Relaxed crystal structures

MgCdZn2O4 (Pmn21), relaxed in r2SCAN:
{"group": "Pmn2_1", "cell": {"a": 6.686, "b": 5.754, "c": 5.319}, "sites": [["Zn", "4b", 0.2514, 0.3357, 0], ["Cd", "2a", 0, 0.8326, -0.0005], ["Mg", "2a", 0, 0.1783, 0.5023], ["O", "4b", 0.2315, 0.3448, 0.3706], ["O", "2a", 0, 0.1965, 0.8722], ["O", "2a", 0, 0.8428, 0.4187]]}
